Relaxed point defects in KNaTa2O6 (R3m)

Each is one defect in a periodic cell, named by the atoms that it adds and removes. Nearby atoms may have rearranged, and its site needn't be the most stable one. Unless it was free, the lattice is the bulk crystal's, which may come from another functional.

One O vacancy (K6Na6O35Ta12, charge +2), loosely relaxed in r2SCAN:
59
Lattice="5.612 -6.4802 -4.5862 -2.806 8.1002 -4.5862 5.612 6.4802 4.5862" pbc="T T T"
O 4.207 2.437 -6.896
O 1.408 2.51 -6.896
Na 2.646 4.77 -6.816
Ta 2.75 1.644 -5.783
O 4.173 0.776 -4.685
O 4.226 -4.057 -4.609
O 5.607 -1.598 -4.629
O 7 0.821 -4.589
K 0.019 3.243 -4.587
O 2.798 3.249 -4.625
K 5.578 3.215 -4.587
O 4.315 5.645 -4.558
O 1.414 5.677 -4.608
O 5.698 8.002 -4.553
Ta 5.506 0.046 -3.523
Ta 2.81 4.849 -3.425
Ta 0.06 9.687 -3.386
Ta 8.561 4.781 -3.328
O 6.971 4.1 -2.399
O 8.26 6.5 -2.435
O 1.429 -0.783 -2.32
O 4.195 -0.821 -2.323
O 6.969 -0.814 -2.34
O 0.059 1.629 -2.277
O 5.558 1.613 -2.33
O 4.174 4 -2.292
O 1.407 4.067 -2.298
O 2.853 6.481 -2.28
O 1.382 8.803 -2.305
O 4.205 8.915 -2.309
Na 2.82 1.624 -2.205
Na 8.451 1.63 -2.205
Na 0.176 6.569 -2.207
O 0.177 11.321 -2.169
Na 5.559 6.514 -2.117
Ta 8.249 -1.54 -1.283
Ta 5.596 3.24 -1.164
Ta 2.808 -1.619 -1.145
Ta 0.097 3.196 -1.06
Ta 2.826 8.099 -1.115
O 7.069 2.389 -0.119
O 6.972 7.291 -0.063
O 2.705 9.862 -0.113
O 4.107 12.179 -0.06
K 0.035 0.027 -0.001
O 2.81 0.026 -0.027
K 5.598 -0.001 -0.002
O 4.254 2.432 0.034
K 2.833 4.873 -0.005
O 5.608 4.879 -0.032
K 8.396 4.85 0.001
O 1.453 2.483 0.064
O 4.173 7.343 0.078
Ta 8.401 1.619 1.124
Ta 5.64 6.475 1.176
Na 5.702 3.21 2.269
O 8.375 3.244 2.264
O 4.221 10.491 2.301
O 4.251 5.623 2.369

One Ta vacancy (K6Na6O36Ta11, charge -5), loosely relaxed in r2SCAN:
59
Lattice="5.612 -6.4802 -4.5862 -2.806 8.1002 -4.5862 5.612 6.4802 4.5862" pbc="T T T"
K 2.794 1.577 -9.057
O 4.268 2.43 -7.051
Na 2.769 4.154 -6.802
O 0.006 4.819 -6.809
O 5.649 4.791 -6.807
Na 4.985 0.348 -6.548
Ta 0.004 6.463 -5.718
O 5.619 -1.495 -4.799
O 2.815 3.503 -4.675
K 2.811 -1.504 -4.597
K 0.117 3.187 -4.649
K 5.511 3.19 -4.649
O 7.04 5.726 -4.604
K 2.802 8.095 -4.583
O 4.239 -3.912 -4.505
O -1.329 5.685 -4.513
O 1.39 5.815 -4.501
O 4.327 0.847 -4.44
O 7.114 0.891 -4.42
O 4.291 5.797 -4.424
O 1.381 0.831 -4.327
Ta 2.816 4.857 -3.464
Ta 5.58 0.01 -3.426
Ta 8.412 4.829 -3.434
Ta -0.026 9.676 -3.448
Ta 5.621 9.697 -3.445
Na 2.88 1.814 -2.989
O 1.387 3.947 -2.367
O 6.992 3.886 -2.442
O 1.348 8.745 -2.351
O 4.153 8.879 -2.409
O 6.882 8.854 -2.439
O 6.975 -1.015 -2.315
O 4.203 -0.915 -2.343
O 4.132 3.88 -2.312
O 8.429 6.256 -2.3
Na 8.422 1.616 -2.248
O 2.818 6.445 -2.162
Na 2.781 11.325 -2.235
O 5.657 1.523 -2.144
Na 6.289 6.791 -1.86
Ta 8.405 -1.634 -1.162
Ta 0.01 3.254 -1.143
Ta 5.603 3.256 -1.131
Ta 2.805 8.079 -1.139
O 8.393 0.179 -0.267
O 2.795 9.837 -0.29
O 2.803 0.137 -0.245
O 5.604 5.01 -0.215
O 1.421 2.555 0.02
O 7.031 2.616 0.01
K 2.81 4.864 -0.002
O 4.331 2.535 0.132
O 4.222 7.415 0.068
Ta 5.649 6.502 1.182
O 4.149 5.57 2.224
O 4.16 10.287 2.189
O 6.895 5.445 2.304
O 5.551 7.986 2.48

One interstitial O atom (K6Na6O37Ta12, charge -2), loosely relaxed in r2SCAN:
61
Lattice="5.612 -6.4802 -4.5862 -2.806 8.1002 -4.5862 5.612 6.4802 4.5862" pbc="T T T"
O 4.199 2.398 -6.897
O 3.009 -0.029 -6.829
O 1.729 3.479 -6.537
Ta 2.571 1.771 -5.906
Ta 0.028 6.451 -5.732
K 2.806 -1.593 -4.57
O 5.57 -1.607 -4.581
O 4.183 0.844 -4.587
O 1.391 0.892 -4.578
K 5.593 3.272 -4.58
O 1.402 5.661 -4.592
O 4.204 5.693 -4.586
O 7.013 5.721 -4.58
K 2.82 8.116 -4.562
K -0.052 3.294 -4.491
O 2.867 3.154 -4.383
Ta 5.54 0.082 -3.498
Ta 2.825 4.817 -3.416
Ta 8.389 4.928 -3.406
Ta -0.016 9.732 -3.421
Ta 5.839 9.611 -3.231
O 6.679 7.909 -2.617
Na 2.819 1.623 -2.438
O 8.372 -3.229 -2.289
Na 5.837 -2.908 -2.337
O 4.223 -0.809 -2.285
O 6.994 -0.825 -2.339
O 1.434 -0.704 -2.288
O -0.01 1.647 -2.289
O 5.606 1.65 -2.29
O 9.783 3.998 -2.283
O 1.373 4.108 -2.257
O 6.992 4.108 -2.284
O 2.836 6.521 -2.292
O 1.397 8.935 -2.286
O 4.214 8.998 -2.259
O 4.216 4.117 -2.23
Na -0.161 6.633 -2.19
Na 2.979 11.272 -2.227
Na 5.408 6.202 -2.129
Na 8.427 1.714 -2.003
Ta 8.397 -1.534 -1.14
Ta 5.676 3.204 -1.054
Ta -0.025 3.26 -1.126
Ta 2.819 8.127 -1.134
O 8.356 0.134 -0.189
K 0.049 -0.009 -0.066
O 2.814 0.018 0.008
O 7.043 2.44 -0.004
O 9.819 2.39 -0.005
O 1.399 2.452 0
O 4.217 2.456 0.029
K 2.802 4.883 0.015
O 5.649 4.9 0.004
O 1.382 7.305 -0.032
O 4.21 7.307 -0.003
O 2.789 9.751 0
O 4.197 12.169 -0.009
Ta 5.634 6.503 1.163
O 8.209 3.324 2.247
O 4.237 5.656 2.271

One interstitial K atom (K7Na6O36Ta12, charge +1), loosely relaxed in r2SCAN:
61
Lattice="5.612 -6.4802 -4.5862 -2.806 8.1002 -4.5862 5.612 6.4802 4.5862" pbc="T T T"
O 4.142 2.45 -6.863
K 2.414 4.634 -6.596
Ta 2.757 1.565 -5.704
Ta -0.075 6.456 -5.688
Ta 5.62 6.474 -5.648
O 5.56 -1.593 -4.639
O 4.173 0.793 -4.581
O 6.981 0.803 -4.559
K 5.562 3.231 -4.569
O 4.136 5.633 -4.629
O -0.036 8.071 -4.569
K 2.764 8.053 -4.573
O 5.573 8.084 -4.565
O 2.743 3.169 -4.506
O 1.302 5.641 -4.516
O 6.959 5.672 -4.512
K 8.383 8.091 -4.543
Ta 5.535 0.039 -3.411
Ta 2.765 4.833 -3.395
Ta 8.377 4.822 -3.403
Ta 0.01 9.634 -3.414
Ta 5.524 9.684 -3.411
Na 6.864 -2.518 -3.287
O 4.184 -0.868 -2.273
O 7.019 -0.745 -2.271
O 5.522 1.618 -2.291
O 1.37 4.032 -2.263
O 6.986 4.008 -2.277
O 9.782 4.008 -2.297
O 4.188 4.055 -2.275
O 8.403 6.443 -2.261
O 2.772 6.461 -2.281
O 1.344 8.834 -2.278
O 6.909 8.819 -2.257
O 4.13 8.891 -2.301
O 0.067 11.318 -2.269
O 5.472 11.313 -2.274
Na 8.343 1.53 -2.184
Na 2.73 1.667 -2.205
Na 0 6.395 -2.185
Na 5.613 6.506 -2.183
Na 2.772 11.314 -2.212
Ta -0.063 3.192 -1.166
Ta 5.583 3.218 -1.117
Ta 2.769 8.073 -1.101
O 1.407 2.368 -0.061
K 2.951 4.937 -0.116
O 4.191 2.395 0.019
O 6.994 2.376 -0.037
O 9.79 2.406 0.038
O 5.596 4.83 0.027
K 8.387 4.825 0.031
O 6.978 7.235 0.012
O 4.193 7.27 -0.007
O 2.756 9.731 -0.028
K 5.549 9.683 0.03
O 4.128 12.144 0.006
Ta 5.591 6.447 1.181
O 4.186 5.655 2.323
O 6.984 5.686 2.326
O 5.555 8.088 2.286

One interstitial Na atom (K6Na7O36Ta12, charge +1), loosely relaxed in r2SCAN:
61
Lattice="5.612 -6.4802 -4.5862 -2.806 8.1002 -4.5862 5.612 6.4802 4.5862" pbc="T T T"
O 4.279 2.373 -6.877
O 1.467 2.525 -6.948
Na 3.618 4.425 -6.264
Ta 2.806 1.587 -5.759
O 5.548 -1.573 -4.701
O 1.43 5.658 -4.669
O 4.186 0.821 -4.593
K 0.021 3.244 -4.63
O 2.825 3.23 -4.608
K 5.677 3.207 -4.57
O 4.249 5.648 -4.591
O 7.031 5.703 -4.609
Ta 5.627 0.017 -3.463
Ta 8.431 4.846 -3.464
Ta 2.808 4.864 -3.432
Na 4.857 -2.815 -2.979
O 4.161 -0.789 -2.357
O 1.437 8.882 -2.374
O 6.94 -0.96 -2.345
O 0.042 1.615 -2.322
Na 2.918 1.613 -2.344
O 5.648 1.602 -2.32
O 1.429 4.022 -2.311
O 4.22 4.034 -2.337
O 7.03 4.031 -2.324
Na 5.586 6.433 -2.286
O 2.81 6.466 -2.315
O 8.416 6.477 -2.327
O 4.251 8.852 -2.32
O 0.104 11.312 -2.294
Na 8.513 1.689 -2.22
Na -0.025 6.514 -2.173
Na 2.828 11.347 -2.246
Ta 2.779 -1.618 -1.16
Ta 8.466 -1.609 -1.17
Ta 0.015 3.225 -1.202
Ta 5.613 3.24 -1.167
Ta 2.817 8.093 -1.162
O 2.774 0.032 -0.084
O 8.397 0.018 -0.068
O 4.152 2.418 -0.104
O 9.737 2.448 -0.123
O 5.583 4.87 -0.054
K 8.356 4.883 -0.071
O 6.979 7.288 -0.079
O 2.797 9.752 -0.091
K 0.004 0.018 -0.017
K 5.613 -0.029 -0.045
O 6.957 2.422 0.007
K 2.796 4.85 -0.014
O 1.392 7.285 -0.048
O 4.191 7.308 -0.011
O 4.207 12.16 -0.035
O 1.301 2.486 0.116
Ta 2.846 1.596 1.103
Ta 8.386 1.591 1.115
Ta 5.614 6.476 1.115
O 8.374 3.253 2.233
O 6.975 5.642 2.25
O 4.176 5.714 2.25
O 4.22 10.51 2.211

One interstitial Ta atom (K6Na6O36Ta13, charge +5), loosely relaxed in r2SCAN:
61
Lattice="5.612 -6.4802 -4.5862 -2.806 8.1002 -4.5862 5.612 6.4802 4.5862" pbc="T T T"
Na 2.787 3.699 -7.623
O 4.266 2.295 -6.906
O 2.926 -0.066 -6.784
O 0.74 4.874 -6.728
Ta 2.507 5.661 -5.943
Ta 2.809 1.518 -5.767
Ta 5.705 6.455 -5.711
O 2.733 3.758 -5.156
O 5.547 -1.541 -4.707
K 5.592 3.25 -4.572
K 0.043 3.275 -4.586
O 4.063 5.781 -4.608
K 2.848 -1.62 -4.531
O 7.044 0.784 -4.531
O 1.428 0.878 -4.549
O 6.931 5.755 -4.458
O 4.154 0.947 -4.396
O 1.475 6.03 -4.415
Ta 5.613 0.109 -3.452
Ta 8.406 4.765 -3.37
Ta 5.611 9.631 -3.446
Ta 0.043 9.72 -3.401
Ta 2.893 4.833 -3.178
O 4.205 3.807 -2.36
O 1.416 4.002 -2.367
O 6.975 8.651 -2.397
O 6.712 -1.274 -2.256
O 7.037 4.017 -2.263
O 1.379 8.748 -2.327
Na 2.72 11.298 -2.264
O 4.283 -0.861 -2.157
O 5.839 1.536 -2.173
O 0.117 1.559 -2.246
Na 8.501 1.683 -2.174
O 3.01 6.408 -2.162
Na -0.009 6.54 -2.216
O 4.222 9.014 -2.232
O 0.087 11.267 -2.2
Na 2.74 1.681 -2.073
Na 5.689 6.492 -2.147
Ta 2.57 -1.519 -1.131
Ta -0.015 3.267 -1.122
Ta 2.81 8.15 -1.105
Ta 5.678 3.251 -1.025
O 2.685 0.095 -0.177
O 5.541 4.973 -0.156
O 8.294 0.096 -0.115
O 9.807 2.382 -0.072
O 2.703 9.796 -0.087
O 4.235 2.442 0.05
O 1.419 2.494 0.038
O 4.207 12.097 -0.02
K 5.645 0.198 0.134
K 2.776 4.847 0.093
O 4.196 7.416 0.084
O 7.022 2.607 0.232
Ta 5.572 6.572 1.11
O 6.914 5.438 2.185
O 4.191 10.404 2.223
O 4.122 5.693 2.28
K 5.57 6.397 4.522

One interstitial Ta atom (K6Na6O36Ta13, charge +4, atomic moments summing to 0.8 μB), loosely relaxed in r2SCAN:
61
Lattice="5.612 -6.4802 -4.5862 -2.806 8.1002 -4.5862 5.612 6.4802 4.5862" pbc="T T T"
Na 2.772 3.643 -7.639
O 4.275 2.299 -6.895
O 2.923 -0.047 -6.776
O 0.578 4.876 -6.755
Ta 2.624 5.714 -6.054
Ta 2.795 1.561 -5.736
Ta -0.191 6.511 -5.689
Ta 5.724 6.483 -5.697
O 2.747 3.661 -5.031
O 5.55 -1.529 -4.705
O 4.088 5.768 -4.651
K 0.031 3.271 -4.574
K 5.597 3.271 -4.576
K 2.837 -1.611 -4.527
O 1.435 0.873 -4.533
O 1.418 5.871 -4.462
K 2.817 8.257 -4.45
O 4.154 0.962 -4.392
O 6.939 5.76 -4.449
Ta 5.616 0.131 -3.466
Ta 8.403 4.776 -3.357
Ta 0.043 9.71 -3.395
Ta 5.591 9.685 -3.419
Ta 2.833 4.804 -3.249
O 4.19 3.842 -2.364
O 6.953 8.663 -2.37
O 6.804 -1.167 -2.292
O 1.412 3.992 -2.331
O 7.023 4.037 -2.254
O 1.388 8.779 -2.314
O 4.314 -0.865 -2.189
O 0.1 1.571 -2.247
O 5.837 1.558 -2.186
Na 8.495 1.681 -2.166
O 2.977 6.427 -2.219
Na -0.01 6.546 -2.234
Na 5.665 6.496 -2.152
O 4.207 9.026 -2.231
O 0.112 11.29 -2.215
Na 2.728 11.283 -2.246
Na 2.732 1.658 -2.049
Ta -0.019 3.268 -1.106
Ta 2.823 8.125 -1.113
Ta 5.647 3.257 -1.045
O 2.74 0.064 -0.139
O 8.311 0.104 -0.099
O 9.796 2.391 -0.069
O 5.546 4.967 -0.135
O 2.714 9.777 -0.055
K 2.789 14.491 -0.054
O 4.225 2.437 0.028
O 1.417 2.476 0.03
O 1.429 7.273 0.032
O 4.165 12.106 -0.023
K 2.785 4.851 0.071
O 4.21 7.39 0.066
O 7.002 2.597 0.212
Ta 5.596 6.554 1.132
O 6.951 5.476 2.213
O 4.191 10.42 2.239
O 4.153 5.703 2.287

O in place of one K atom (K5Na6O37Ta12, charge +1), loosely relaxed in r2SCAN:
60
Lattice="5.612 -6.4802 -4.5862 -2.806 8.1002 -4.5862 5.612 6.4802 4.5862" pbc="T T T"
O 4.014 2.384 -7.239
O 5.47 4.8 -6.919
Na 2.807 4.924 -6.787
Ta 2.684 1.546 -5.674
Ta 0.026 6.501 -5.713
Ta 5.579 6.486 -5.722
O 4.311 0.803 -4.828
O 2.875 3.247 -4.686
O 6.983 5.602 -4.671
O 5.681 -1.658 -4.628
K 5.62 3.226 -4.591
O 1.394 5.62 -4.603
O -1.404 5.712 -4.592
O 4.192 5.682 -4.581
O 1.466 0.84 -4.441
O 6.106 -5.528 -3.927
Ta 5.62 0.001 -3.474
Ta 8.391 4.951 -3.528
Ta 2.816 4.822 -3.42
Ta 5.64 9.7 -3.441
O 4.189 -0.837 -2.38
O 7.088 3.937 -2.351
O 4.155 8.882 -2.363
O 6.982 -0.814 -2.307
O 5.496 1.608 -2.329
O 1.492 3.838 -2.253
O 4.261 4.102 -2.326
O -1.362 4.174 -2.341
O 2.699 6.444 -2.296
O 8.217 6.447 -2.288
O 5.554 11.325 -2.303
Na 2.823 1.581 -2.202
Na 8.389 1.58 -2.195
Na 0.039 6.493 -2.244
Na 5.578 6.489 -2.248
O 1.325 8.849 -2.246
O 6.911 8.867 -2.227
Na 3.06 11.398 -2.177
Ta -0.14 3.265 -1.242
Ta 5.703 3.27 -1.199
Ta 2.893 8.064 -1.097
O 2.93 0.037 -0.068
O 8.413 0.002 -0.061
O 9.719 2.501 -0.061
O 5.666 4.885 -0.064
O 4.289 7.244 -0.095
O 2.855 9.741 -0.062
K 5.644 -0.026 -0.022
O 6.973 2.392 -0.024
O 4.166 2.496 -0.045
K 2.809 4.852 -0.018
K 8.407 4.856 0.001
K 5.606 9.725 -0.004
O 1.192 2.134 0.084
O 1.47 7.306 0.065
Ta 3.028 1.628 1.14
Ta 5.586 6.413 1.26
O 4.163 5.568 2.214
O 6.997 5.641 2.302
O 5.433 8.088 2.261

O in place of one K atom (K5Na6O37Ta12, charge -3), loosely relaxed in r2SCAN:
60
Lattice="5.612 -6.4802 -4.5862 -2.806 8.1002 -4.5862 5.612 6.4802 4.5862" pbc="T T T"
O 1.426 2.422 -6.882
O 4.243 2.442 -6.876
O 3.051 -0.03 -6.792
Na 2.99 4.957 -6.688
Ta 2.858 1.57 -5.73
Ta -0.019 6.509 -5.697
Ta 5.883 6.403 -5.513
O 4.256 -3.978 -4.554
K 2.838 -1.599 -4.589
O 5.641 -1.573 -4.622
K 5.597 3.186 -4.588
K 0.003 3.278 -4.59
O 2.818 3.279 -4.616
O 1.438 5.706 -4.602
O 4.247 5.654 -4.647
K 2.847 8.115 -4.57
O 4.209 0.873 -4.505
O -1.359 5.727 -4.518
O 6.647 6.316 -3.675
Ta 8.202 5.069 -3.614
Ta 5.722 9.679 -3.452
Ta 5.695 -0.046 -3.362
Ta 2.839 4.886 -3.441
O 8.247 -3.193 -2.353
O 2.793 -3.22 -2.279
O 1.426 -0.796 -2.321
O 4.232 -0.814 -2.295
O 7.04 -0.806 -2.287
O 5.665 1.632 -2.269
O 0.03 1.669 -2.346
O 4.226 4.048 -2.303
O 7.049 4.039 -2.337
O -1.394 4.065 -2.298
O 1.421 4.106 -2.321
Na -0.125 6.43 -2.303
O 2.879 6.501 -2.309
O 4.239 8.936 -2.306
O 1.423 8.956 -2.286
Na 2.789 1.632 -2.191
Na 8.438 1.618 -2.233
Na 5.391 6.513 -1.917
Ta -0.057 3.297 -1.205
Ta 5.669 3.252 -1.141
Ta 2.792 8.186 -1.118
O 1.797 11.615 -0.862
O 8.374 0.18 -0.181
O 1.469 2.45 -0.111
O 2.873 0.048 -0.044
O 4.26 2.473 0.02
O 7.05 2.512 0.016
K 2.818 4.885 0.019
O 5.63 4.9 -0.022
O 1.407 7.291 -0.029
O 4.238 7.277 -0.028
O 7.014 7.295 -0.037
O 2.879 9.637 0.131
Ta 2.745 1.698 1.135
Ta 5.6 6.505 1.206
Na 5.903 3.181 2.016
O 4.192 5.747 2.295

O in place of one K atom (K5Na6O37Ta12, charge +2, atomic moments summing to 0.9 μB), loosely relaxed in r2SCAN:
60
Lattice="5.612 -6.4802 -4.5862 -2.806 8.1002 -4.5862 5.612 6.4802 4.5862" pbc="T T T"
O 3.996 2.364 -7.313
Na 2.77 5.03 -6.715
Ta 0.033 6.508 -5.711
Ta 5.558 6.502 -5.713
Ta 2.649 1.524 -5.632
O 4.293 0.786 -4.839
O 2.879 3.234 -4.703
O 6.97 5.56 -4.713
O 5.684 -1.698 -4.599
K 2.802 -1.624 -4.573
K 5.611 3.213 -4.605
O 1.384 5.62 -4.592
O -1.415 5.725 -4.596
O 4.174 5.676 -4.59
O 1.452 0.834 -4.414
O 6.058 -5.39 -3.834
Ta 8.376 4.985 -3.559
Ta 5.63 0.013 -3.475
Ta 2.824 4.826 -3.401
Ta 5.638 9.718 -3.433
O 8.201 -3.336 -2.365
O 4.191 -0.832 -2.36
O 7.1 3.953 -2.354
O 4.176 8.873 -2.352
O 1.385 -0.807 -2.256
O 6.98 -0.803 -2.306
Na 2.9 1.565 -2.277
O 5.493 1.607 -2.342
O 4.27 4.105 -2.328
O -1.358 4.223 -2.344
O 2.693 6.434 -2.296
Na 0.112 6.471 -2.27
Na 5.57 6.489 -2.264
O 8.192 6.464 -2.312
Na 8.382 1.572 -2.222
O 1.489 3.811 -2.249
O 1.383 8.882 -2.232
O 6.932 8.885 -2.238
Na 3.04 11.394 -2.21
Ta -0.175 3.299 -1.283
Ta 5.738 3.295 -1.213
Ta 2.92 8.068 -1.071
O 4.185 2.505 -0.056
O 9.728 2.486 -0.062
O 4.296 7.219 -0.088
O 2.914 0.033 -0.023
K 5.653 -0.028 -0.02
O 8.424 -0.028 -0.046
O 6.983 2.375 -0.041
K 2.802 4.842 -0.024
O 5.682 4.866 -0.042
O 2.877 9.718 -0.025
K 5.608 9.732 -0.011
O 1.189 2.031 0.066
O 1.464 7.296 0.052
Ta 3.109 1.641 1.143
Ta 5.569 6.402 1.291
O 4.155 5.523 2.215
O 8.348 3.231 2.282
O 5.392 8.081 2.267

O in place of one K atom (K5Na6O37Ta12, charge -2, atomic moments summing to 0.9 μB), loosely relaxed in r2SCAN:
60
Lattice="5.612 -6.4802 -4.5862 -2.806 8.1002 -4.5862 5.612 6.4802 4.5862" pbc="T T T"
O 4.242 2.446 -6.863
O 3.061 -0.049 -6.747
Na 2.973 4.97 -6.711
Ta 2.853 1.586 -5.733
Ta 5.773 6.471 -5.625
O 4.227 -3.999 -4.586
K 2.839 -1.603 -4.567
O 5.636 -1.597 -4.597
O 1.421 0.817 -4.606
K 5.577 3.177 -4.555
K 0.026 3.266 -4.597
O 2.822 3.282 -4.623
O -1.372 5.678 -4.575
O 1.451 5.696 -4.616
O 4.288 5.676 -4.591
K 2.821 8.125 -4.562
O 4.229 0.866 -4.503
O 6.944 6.464 -3.917
Ta 8.337 4.987 -3.516
Ta 5.694 9.689 -3.453
Ta 5.679 -0.025 -3.384
Ta 2.822 4.882 -3.431
O 8.236 -3.169 -2.395
O 2.828 -3.222 -2.287
O 1.442 -0.782 -2.315
O 4.241 -0.788 -2.279
O 7.044 -0.817 -2.284
O 5.709 1.641 -2.269
O -1.401 4.081 -2.3
O 1.41 4.096 -2.318
O 4.213 4.052 -2.294
O 7.011 4.116 -2.338
Na -0.118 6.452 -2.278
O 2.848 6.514 -2.32
O 7.019 8.848 -2.314
O 4.234 8.944 -2.302
O 1.434 9.015 -2.265
Na 2.771 1.629 -2.183
Na 8.435 1.658 -2.223
Na 5.475 6.516 -2.032
Ta -0.038 3.264 -1.179
Ta 2.8 -1.589 -1.129
Ta 5.645 3.253 -1.122
Ta 2.804 8.167 -1.12
O 1.599 11.527 -0.684
O 8.3 0.179 -0.18
O 1.446 2.423 -0.12
O 4.263 7.249 -0.072
O 2.864 0.017 0.004
O 4.231 2.457 -0.007
O 7.031 2.531 0.037
K 2.813 4.883 -0.002
O 5.633 4.895 -0.016
O 1.419 7.284 -0.028
O 2.924 9.618 0.148
Ta 2.747 1.675 1.14
Ta 5.616 6.506 1.181
Na 5.818 3.196 2.158
O 5.598 8.15 2.225
O 4.215 5.695 2.276

O in place of one Na atom (K6Na5O37Ta12, charge +1), loosely relaxed in r2SCAN:
60
Lattice="5.612 -6.4802 -4.5862 -2.806 8.1002 -4.5862 5.612 6.4802 4.5862" pbc="T T T"
O 4.142 2.477 -6.995
Na 2.762 4.874 -6.775
Ta 2.804 1.648 -5.739
Ta -0.001 6.472 -5.69
O 4.262 0.769 -4.719
O 2.859 3.297 -4.676
O 6.966 5.617 -4.652
O 5.684 -1.643 -4.632
O 1.41 0.845 -4.582
K 5.609 3.228 -4.575
O 4.175 5.744 -4.622
O 4.265 -4.007 -4.462
O 7.029 0.817 -4.529
O 1.34 5.578 -4.519
O 0.047 8.051 -4.522
Ta 2.931 4.91 -3.505
Ta 8.329 4.897 -3.494
Ta 5.546 0.013 -3.42
Ta 0.11 9.669 -3.369
Ta 5.536 9.676 -3.384
O 8.24 -3.238 -2.351
O 4.265 -0.948 -2.294
O 1.408 -0.787 -2.266
O 7.028 -0.744 -2.32
O 5.564 1.619 -2.299
Na 8.226 1.577 -2.26
O 7.063 4.002 -2.298
O -1.345 4.198 -2.319
O 4.307 4.192 -2.315
O 2.629 6.436 -2.289
O 8.325 6.493 -2.334
O 4.155 8.849 -2.337
O 6.959 8.885 -2.282
O 5.514 11.314 -2.282
O 1.571 3.699 -2.239
Na -0.038 6.552 -2.237
O 1.369 8.92 -2.217
Na 5.707 6.469 -2.11
O 2.274 2.511 -1.661
Ta 8.433 -1.568 -1.247
Ta -0.247 3.261 -1.152
Ta 5.603 3.243 -1.127
Ta 2.819 8.026 -1.058
O 1.583 2.381 -0.409
O 8.453 0.027 -0.074
O 7.066 2.414 -0.067
O 4.247 7.21 -0.09
K 5.602 0.003 -0.01
K 2.816 4.841 -0.019
O 5.675 4.874 -0.006
K 8.386 4.887 0.026
O 2.845 9.683 0.021
K 5.609 9.706 0.009
O 4.151 12.161 -0.04
O 4.299 2.469 0.137
Ta 5.691 6.505 1.176
O 4.246 5.568 2.237
Na 5.705 3.339 2.316
O 5.329 8.102 2.281
K 5.604 6.494 4.569

O in place of one Na atom (K6Na5O37Ta12, charge -1), loosely relaxed in r2SCAN:
60
Lattice="5.612 -6.4802 -4.5862 -2.806 8.1002 -4.5862 5.612 6.4802 4.5862" pbc="T T T"
O 1.452 2.45 -6.904
O 5.595 4.819 -6.852
O 4.283 2.307 -6.829
Na 2.83 4.861 -6.815
Ta 2.84 1.587 -5.713
Ta 5.654 6.45 -5.732
Ta 0.042 6.451 -5.711
O 1.516 5.65 -4.767
O 5.659 -1.636 -4.651
O 4.218 0.733 -4.625
O 2.819 3.23 -4.602
K 5.64 3.21 -4.586
O 7.012 5.635 -4.578
O 4.194 5.67 -4.586
K 2.809 8.087 -4.594
O -1.347 5.627 -4.528
O 0.027 8.035 -4.548
Ta 2.872 4.828 -3.457
Ta 5.596 -0.01 -3.404
Ta 8.455 4.805 -3.405
Ta 5.611 9.686 -3.431
O 0.929 4.39 -2.673
O 4.216 -0.898 -2.355
O 4.387 4.21 -2.351
O 7.012 -0.846 -2.304
O 5.617 1.59 -2.299
O 7.042 3.97 -2.295
O 2.707 6.424 -2.302
O 8.362 6.446 -2.295
O 4.255 8.783 -2.32
O 1.448 8.919 -2.317
Na 2.851 11.345 -2.273
O 5.516 11.292 -2.298
Na 8.47 1.694 -2.197
O 9.707 3.939 -2.237
Na 5.703 6.409 -2.201
Na 0.031 6.599 -2.14
O 1.923 3.545 -1.949
Ta 5.598 3.231 -1.152
Ta 0.011 3.194 -1.101
Ta 2.807 8.054 -1.14
O 6.976 7.254 -0.056
K 5.588 9.632 -0.085
O 2.826 9.709 -0.054
O 8.439 -0.007 -0.043
O 6.993 2.383 -0.002
O 9.806 2.428 -0.011
O 4.159 2.458 -0.016
O 5.635 4.826 0.016
K 8.413 4.829 0.015
O 4.194 7.233 -0.008
O 1.385 7.283 -0.017
K 2.824 14.525 0.017
K 2.847 4.887 0.081
O 1.252 2.341 0.214
Ta 2.804 1.593 1.128
Ta 5.672 6.47 1.175
O 4.231 5.612 2.296
O 6.993 5.616 2.311
O 5.54 8.086 2.286

O in place of one Na atom (K6Na5O37Ta12, charge -3), loosely relaxed in r2SCAN:
60
Lattice="5.612 -6.4802 -4.5862 -2.806 8.1002 -4.5862 5.612 6.4802 4.5862" pbc="T T T"
K 2.78 1.695 -9.095
O 2.836 0.054 -6.903
O 4.204 2.516 -6.871
O 0.239 4.858 -6.854
Ta 2.803 1.661 -5.714
K 2.881 -1.618 -4.68
O 4.266 0.842 -4.658
O 2.786 3.312 -4.662
O 4.234 -4.015 -4.616
O 5.641 -1.59 -4.595
K 0.025 3.289 -4.591
K 5.624 3.276 -4.587
O 1.421 5.739 -4.602
O 4.221 5.707 -4.645
O 7.044 5.72 -4.607
O -1.378 5.769 -4.593
O 0.087 8.03 -4.388
Ta 2.757 4.931 -3.511
Ta 5.602 0.04 -3.437
Ta 8.461 4.903 -3.44
Ta 0.034 9.693 -3.45
O 4.238 4.096 -2.367
Na 0.044 6.51 -2.44
O 4.238 -0.832 -2.34
O 7.036 -0.787 -2.322
Na 8.613 1.591 -2.256
O 5.688 1.651 -2.317
O 1.407 4.148 -2.305
O 7.063 4.08 -2.333
O -1.36 4.158 -2.304
O 2.868 6.541 -2.323
O 6.993 8.861 -2.308
O 4.205 9.012 -2.306
Na 5.473 -3.055 -2.208
O 1.427 8.983 -2.247
Na 2.628 11.061 -2.195
O 1.75 0.245 -1.959
Na 5.636 6.561 -2.02
Ta 2.598 -1.427 -1.333
Ta 8.447 -1.575 -1.157
Ta 0.075 3.227 -1.169
Ta 5.573 3.325 -1.174
Ta 2.892 8.078 -1.084
O 5.583 5.009 -0.201
K 5.613 0.049 -0.023
O 8.421 0.058 -0.032
O 1.42 2.457 0.003
O 4.272 2.486 0.034
O 7.052 2.514 -0.018
K 2.848 4.887 -0.002
O 1.445 7.313 -0.009
O 4.267 7.33 -0.025
O 7.039 7.256 -0.043
O 2.86 9.782 -0.019
Ta 8.417 1.717 1.151
Ta 5.872 6.39 1.345
O 6.705 4.685 1.953
O 5.431 8.209 2.224
O 2.885 3.296 2.279
O 4.241 5.789 2.302
